Relaxed surfaces of Al3Co20B6 (Fm-3m)

Miller indices refer to the conventional cell with roughly a = 10.3 Å. A slab's termination, or an adsorbate's site, needn't be the most stable one. Unless it was free, the lattice is the bulk crystal's, which may come from another functional.

A (111) slab (6 Al, 12 B and 40 Co atoms, net moment 38.4 μB), relaxed in PBEsol with the first 23 atoms held:
58
Lattice="7.3014 0 0 -3.6507 6.3232 0 0 0 25.0641" pbc="T T F"
Co -1.716 3.225 10.691
Co 1.716 3.225 10.691
Co 0 6.197 10.691
Co 1.244 0.718 10.94
Co 6.057 0.718 10.94
Co 3.651 4.887 10.94
B 0 2.325 11.327
B -1.637 5.16 11.327
B 1.637 5.16 11.327
Al 3.651 2.108 11.481
Co 0 4.215 12.093
Al 0 0 12.972
Co 2.488 0 12.972
Co 4.814 0 12.972
Co -1.244 2.155 12.972
Co 1.244 2.155 12.972
Co -2.407 4.169 12.972
Co 2.407 4.169 12.972
Co 3.651 2.108 13.851
Al 0 4.215 14.462
B 2.014 1.163 14.616
B 5.287 1.163 14.616
B 3.651 3.998 14.616
Al 3.651 2.108 6.733
Co -1.185 2.085 7.119
Co 1.185 2.085 7.119
Co -2.438 4.255 7.119
Co 2.438 4.255 7.119
Co -1.253 6.307 7.119
Co 1.253 6.307 7.119
Co 0 4.215 7.691
Al 0 0 8.251
B -1.613 3.284 8.684
B 1.613 3.284 8.684
B 0 6.078 8.684
Co 2.438 1.408 9.054
Co 4.863 1.408 9.054
Co 3.651 3.508 9.054
Co 0 2.206 9.266
Co -1.74 5.22 9.266
Co 1.74 5.22 9.266
Co 0 1.452 15
Co -2.393 5.597 15
Co 2.393 5.597 15
Co 3.651 0.1 15.243
Co 1.912 3.112 15.243
Co 5.389 3.112 15.243
Co 1.967 1.135 16.646
Co 5.335 1.135 16.646
Co 3.651 4.052 16.646
Co 0 2.803 16.904
Co -1.223 4.922 16.904
Co 1.223 4.922 16.904
Al 0 0 17.154
B 3.651 0.224 17.253
B 2.02 3.049 17.253
B 5.282 3.049 17.253
Co 3.651 2.108 17.991

A (111) slab (6 Al, 12 B and 40 Co atoms, net moment 38.2 μB), relaxed in PBEsol with the first 19 atoms held:
58
Lattice="7.3014 0 0 -3.6507 6.3232 0 0 0 25.3318" pbc="T T F"
Co 1.935 1.117 11.57
Co 5.367 1.117 11.57
Co 3.651 4.089 11.57
Co 0 2.779 11.819
Co -1.244 4.934 11.819
Co 1.244 4.934 11.819
B 3.651 0.218 12.206
B 2.014 3.053 12.206
B 5.287 3.053 12.206
Al 0 0 12.36
Co 3.651 2.108 12.972
Co 2.407 0.047 13.851
Co 4.895 0.047 13.851
Co 1.244 2.061 13.851
Co 6.057 2.061 13.851
Al 0 4.215 13.851
Co 2.488 4.215 13.851
Co 4.814 4.215 13.851
Co 0 0 14.73
Co 0 4.215 7.188
Al 0 0 7.631
Co -1.194 2.182 7.962
Co 1.194 2.182 7.962
Co -2.359 4.198 7.962
Co 2.359 4.198 7.962
Co -1.164 6.267 7.962
Co 1.164 6.267 7.962
Co 3.651 2.108 8.552
B 2.028 1.171 9.542
B 5.273 1.171 9.542
B 3.651 3.981 9.542
Al 0 4.215 9.517
Co 0 1.408 9.92
Co -2.432 5.619 9.92
Co 2.432 5.619 9.92
Co 3.651 0.166 10.151
Co 1.969 3.079 10.151
Co 5.333 3.079 10.151
Al 3.651 2.108 15.311
B 0 1.882 15.526
B -2.021 5.382 15.526
B 2.021 5.382 15.526
Co -1.252 3.493 15.886
Co 1.252 3.493 15.886
Co 0 5.661 15.886
Co 1.737 1.003 16.08
Co 5.564 1.003 16.08
Co 3.651 4.317 16.08
Co 0 1.816 17.564
Co -2.078 5.415 17.564
Co 2.078 5.415 17.564
Co 3.651 0.683 17.761
Co 2.417 2.82 17.761
Co 4.884 2.82 17.761
Al 0 4.215 18.005
B 1.718 0.992 18.06
B 5.583 0.992 18.06
B 3.651 4.339 18.06

A (110) slab (9 Al, 18 B and 60 Co atoms, net moment 56.8 μB), relaxed in PBEsol with the first 29 atoms held:
87
Lattice="7.3014 0 0 0 10.3258 0 0 0 23.8093" pbc="T T F"
Co 1.244 1.759 10.742
Co 6.057 1.759 10.742
Co 3.651 5.163 10.661
Co 1.244 8.567 10.742
Co 6.057 8.567 10.742
B 1.637 5.163 11.135
B 5.665 5.163 11.135
Co 0 3.949 11.214
Co 0 6.376 11.214
Co 3.651 1.213 11.433
Co 3.651 9.112 11.433
B 2.014 0 11.512
B 5.287 0 11.512
Co 2.407 3.404 11.905
Co 4.895 3.404 11.905
Co 2.407 6.922 11.905
Co 4.895 6.922 11.905
Co 0 0 11.986
Co 1.935 1.213 13.149
Co 5.367 1.213 13.149
B 3.651 2.315 13.149
Al 0 2.581 13.149
Co 1.163 5.163 13.149
Al 3.651 5.163 13.149
Co 6.139 5.163 13.149
Al 0 7.744 13.149
B 3.651 8.011 13.149
Co 1.935 9.112 13.149
Co 5.367 9.112 13.149
Co 0 0 7.179
Co 2.481 3.385 7.287
Co 4.821 3.385 7.287
Co 2.481 6.941 7.287
Co 4.821 6.941 7.287
B 2.027 0 7.494
B 5.274 0 7.494
Co 3.651 1.22 7.59
Co 3.651 9.106 7.59
Co 0 3.893 7.728
Co 0 6.433 7.728
B 1.575 5.163 7.818
B 5.726 5.163 7.818
Co 1.261 1.725 8.234
Co 6.04 1.725 8.234
Co 1.261 8.6 8.234
Co 6.04 8.6 8.234
Co 3.651 5.163 8.285
Al 0 0 9.538
Co 2.495 0 9.502
Co 4.806 0 9.502
B 0 2.839 9.475
Co 1.702 3.956 9.488
Co 5.599 3.956 9.488
Co 1.702 6.37 9.488
Co 5.599 6.37 9.488
B 0 7.487 9.475
Al 3.651 2.589 9.561
Al 3.651 7.737 9.561
Co 0 0 14.334
Co 2.395 3.396 14.405
Co 4.906 3.396 14.405
Co 2.395 6.93 14.405
Co 4.906 6.93 14.405
B 2.013 0 14.731
B 5.288 0 14.731
Co 3.651 1.206 14.837
Co 3.651 9.12 14.837
Co 0 3.954 15.036
Co 0 6.371 15.036
B 1.653 5.163 15.156
B 5.648 5.163 15.156
Co 1.247 1.731 15.643
Co 6.055 1.731 15.643
Co 1.247 8.594 15.643
Co 6.055 8.594 15.643
Co 3.651 5.163 15.775
Al 3.651 2.689 16.593
Al 3.651 7.636 16.593
Co 2.483 0 16.674
Co 4.818 0 16.674
B 0 2.849 16.698
B 0 7.477 16.698
Co 1.608 3.995 16.774
Co 5.693 3.995 16.774
Co 1.608 6.331 16.774
Co 5.693 6.331 16.774
Al 0 0 16.902

A (100) slab (6 Al, 12 B and 40 Co atoms, net moment 39 μB), relaxed in PBEsol with the first 29 atoms held:
58
Lattice="7.3014 0 0 0 7.3014 0 0 0 23.7902" pbc="T T F"
Al 0 0 9.858
Co 2.488 0 9.858
Co 4.814 0 9.858
B 2.014 2.014 9.858
B 5.287 2.014 9.858
Co 0 2.488 9.858
Co 0 4.814 9.858
B 2.014 5.287 9.858
B 5.287 5.287 9.858
Co 3.651 1.935 11.072
Co 1.935 3.651 11.072
Co 5.367 3.651 11.072
Co 3.651 5.367 11.072
Co 1.244 1.244 11.617
Co 6.057 1.244 11.617
Co 1.244 6.057 11.617
Co 6.057 6.057 11.617
B 3.651 3.651 12.173
Al 3.651 0 12.44
Al 0 3.651 12.44
B 0 0 12.706
Co 2.407 2.407 13.262
Co 4.895 2.407 13.262
Co 2.407 4.895 13.262
Co 4.895 4.895 13.262
Co 1.716 0 13.808
Co 5.585 0 13.808
Co 0 1.716 13.808
Co 0 5.585 13.808
B 0 0 7.455
Al 3.651 0 7.526
Al 0 3.651 7.526
B 3.651 3.651 7.787
Co 1.292 1.292 8.074
Co 6.01 1.292 8.074
Co 1.292 6.01 8.074
Co 6.01 6.01 8.074
Co 3.651 1.956 8.666
Co 1.956 3.651 8.666
Co 5.346 3.651 8.666
Co 3.651 5.346 8.666
B 1.626 1.626 15
B 5.676 1.626 15
Al 3.651 3.651 15.007
B 1.626 5.676 15
B 5.676 5.676 15
Co 3.651 1.152 15.052
Co 1.152 3.651 15.052
Co 6.149 3.651 15.052
Co 3.651 6.149 15.052
Co 1.729 0 16.26
Co 5.573 0 16.26
Co 0 1.729 16.26
Co 0 5.573 16.26
Co 2.402 2.402 16.687
Co 4.899 2.402 16.687
Co 2.402 4.899 16.687
Co 4.899 4.899 16.687
